Mg6ZrTe8 (Fm-3m)

This crystal was derived from Mg6ZrS8 (Fm-3m; itself a constructed crystal) by replacing S by Te.

How was it computed?
Structure relaxed by r2SCAN in the program VASP. Also run on that structure: G0W0@HSE06 (VASP).

Computing times, on virtual CPUs of a shared AMD EPYC server
Method | k-points | One run
r2SCAN (VASP) | 5×5×5 | not given
TASK (GPAW) | 5×5×5 | 10 min on 2 CPUs
PBE0 (VASP) | 3×3×3 | not given
HSE06 (VASP) | 3×3×3 | not given
G0W0@HSE06 (VASP) | 2×2×2 | not given
evGW@r2SCAN (VASP) | 2×2×2 | not given
One run is the wall time to compute the 15-atom cell from scratch, at fixed geometry with those k-points, plus any analysis of its bands, orbitals and charges, which differs between methods. Semilocal runs correct the energies, forces and stresses of HSE06 (VASP) for a coarse k-mesh, and a single run's time leaves them out.

The G0W0@HSE06 gap is rough, as its basis and k-mesh aren't fully converged. Spin-orbit coupling is left out of the properties listed below, though the crystal holds Te. For the thermal conductivity, force constants were fitted to randomly displaced supercells, with k-meshes of their own, for the phonons' Boltzmann equation with three-phonon, four-phonon and isotope scattering. The crystal is perfect, ordered and at its 0 K volume, and conduction and scattering by electrons are left out. With r2SCAN or PBEsol, half of about 90 measured crystals came within a fifth and nine in ten within a factor of 2, not counting the softest and most anharmonic, for which no value is given. Heat that tunnels between modes is added, by Wigner's formula. Where no program gave Born charges under r2SCAN, PBEsol's were used, which in eleven tests changed a value by up to 4%. Where vibrations are sensitive to thermal motion, as here, PBEsol has typically come out a sixth too low.

Where are the atoms?
data_Mg6ZrTe8
_symmetry_space_group_name_H-M 'Fm-3m'
_symmetry_Int_Tables_number 225
_cell_length_a 11.876
_cell_length_b 11.876
_cell_length_c 11.876
_cell_angle_alpha 90
_cell_angle_beta 90
_cell_angle_gamma 90
loop_
_atom_site_label
_atom_site_fract_x
_atom_site_fract_y
_atom_site_fract_z
Mg1 0 0.25 0.25
Te1 0.25 0.25 0.25
Te2 0 0 0.2475
Zr1 0 0 0

What does the calculation predict?
Property | r2SCAN | G0W0@HSE06
Band gap (eV) | 0.77 | 1.23
Formation energy (eV/atom) | −0.978 | n/a
Volume per atom (Å³) | 27.92 | n/a
Mean lattice thermal conductivity at 300 K (W/(m K)) | 1.06 | n/a

In r2SCAN the gap is direct; the valence edge is mainly Te p; the conduction edge is mainly Mg s. evGW@r2SCAN tends to overestimate gaps. The self-consistent evGW@r2SCAN in the program VASP gives a band gap of 1.33 eV. PBEsol in the program VASP disagrees on the band gap, giving 0.23 eV. The machine-learned potential PET-OMAD-S+D3(BJ) disagrees on the volume per atom, giving 25.59 Å³.

What is known of its stability?
At 0 K, r2SCAN finds no imaginary vibration at the zone centre, though PBEsol in the program VASP finds a vibration that is very soft or unstable.